Relaxed structures: Fm-3m BaS(100) on P42/mnm MgH2(100)

2 cells of BaS(100) on 3 of MgH2(100), with [011] along [010]; the film is strained by −0.8% and −1.1% in the plane and +0.6% along its normal. The learned potential PET-MAD placed the film on the substrate, for up to three pairs of terminations. DFT then relaxed up to 6 Å on each side of the interface, with the rest of the substrate held and the rest of the film rigid, and the same atoms of each slab alone.

The interface (12 Ba, 54 H, 27 Mg and 12 S atoms), relaxed in r2SCAN+rVV10:
105
Lattice="0 4.4675 0 -8.9631 0 0 0 0 51.2" pbc="T T F"
H -7.473 0.658 6.781
H -4.485 0.658 6.781
H -1.498 0.658 6.781
Mg -5.978 0.104 7.747
Mg -2.99 0.104 7.747
Mg -0.003 0.104 7.747
H -7.471 3.487 8.58
H -4.484 3.487 8.58
H -1.496 3.487 8.58
H -5.975 1.291 9.208
H -2.987 1.291 9.208
H 0.001 1.291 9.208
Mg -7.467 2.234 10.02
Mg -4.48 2.234 10.02
Mg -1.492 2.234 10.02
H -8.961 3.107 10.889
H -5.974 3.107 10.889
H -2.986 3.107 10.889
H -7.468 0.877 11.39
H -4.481 0.877 11.39
H -1.493 0.877 11.39
Mg -5.975 0 12.24
Mg -2.988 0 12.24
Mg 0 0 12.24
H -7.469 3.596 13.112
H -4.482 3.596 13.112
H -1.494 3.596 13.112
H -5.975 1.362 13.602
H -2.988 1.362 13.602
H 0 1.362 13.602
Mg -7.469 2.234 14.474
Mg -4.482 2.234 14.474
Mg -1.494 2.234 14.474
H -5.975 3.106 15.346
H -2.988 3.106 15.346
H 0 3.106 15.346
H -7.469 0.872 15.836
H -4.482 0.872 15.836
H -1.494 0.872 15.836
Mg -5.975 0 16.708
Mg -2.988 0 16.708
Mg 0 0 16.708
H -7.469 3.596 17.58
H -4.482 3.596 17.58
H -1.494 3.596 17.58
H -5.975 1.362 18.07
H -2.988 1.362 18.07
H 0 1.362 18.07
Mg -7.469 2.234 18.942
Mg -4.482 2.234 18.942
Mg -1.494 2.234 18.942
H -5.975 3.106 19.814
H -2.988 3.106 19.814
H 0 3.106 19.814
H -7.469 0.872 20.303
H -4.482 0.872 20.303
H -1.494 0.872 20.303
Mg -5.975 4.441 21.156
Mg -2.97 4.461 21.179
Mg -0.017 4.461 21.179
H -7.492 3.531 21.949
H -4.458 3.531 21.95
H -1.494 3.546 22.024
H -5.974 1.224 22.61
H -2.935 1.318 22.601
H -0.051 1.319 22.601
Mg -7.518 2.233 23.339
Mg -4.43 2.234 23.34
Mg -1.493 2.305 23.536
H -5.974 3.174 23.864
H -8.931 3.279 24.206
H -3.016 3.28 24.207
H -7.46 1.062 24.873
H -4.487 1.062 24.874
H -1.491 1.111 25.094
Mg -5.974 4.382 25.172
Mg -8.864 4.461 25.81
Mg -3.082 4.461 25.813
H -7.266 3.434 26.149
H -4.68 3.435 26.148
H -1.49 3.559 26.338
Ba -5.971 2.83 28.313
S -8.275 0.615 28.411
S -3.665 0.615 28.408
Ba -1.488 2.766 28.657
S -5.968 2.843 31.604
Ba -8.187 0.603 31.651
Ba -3.749 0.603 31.651
S -1.487 2.849 31.743
S -8.209 0.609 34.867
S -3.728 0.609 34.867
Ba -5.968 2.842 34.867
Ba -1.487 2.842 34.867
Ba -8.209 0.609 38.08
Ba -3.728 0.609 38.08
S -5.968 2.842 38.08
S -1.487 2.842 38.08
S -8.207 0.615 41.305
S -3.726 0.615 41.305
Ba -5.965 2.847 41.297
Ba -1.483 2.847 41.297
S -5.965 2.845 44.441
S -1.484 2.845 44.441
Ba -8.206 0.609 44.452
Ba -3.724 0.609 44.452

The strained slab of Fm-3m BaS(100) alone (12 Ba and 12 S atoms), relaxed in r2SCAN+rVV10:
24
Lattice="0 4.4675 0 -8.9631 0 0 0 0 30.24" pbc="T T F"
S -8.204 0.61 7.15
S -3.721 0.608 7.15
Ba -5.964 2.843 7.139
Ba -1.48 2.837 7.139
Ba -8.207 0.609 10.294
Ba -3.726 0.609 10.293
S -5.968 2.845 10.287
S -1.486 2.844 10.289
S -8.208 0.607 13.516
S -3.727 0.607 13.516
Ba -5.967 2.841 13.516
Ba -1.486 2.841 13.516
Ba -8.208 0.607 16.729
Ba -3.727 0.607 16.729
S -5.967 2.841 16.729
S -1.486 2.841 16.729
Ba -5.963 2.846 19.946
Ba -1.482 2.846 19.946
S -8.206 0.613 19.954
S -3.724 0.613 19.954
Ba -8.204 0.608 23.101
Ba -3.723 0.608 23.101
S -5.964 2.843 23.09
S -1.483 2.843 23.09
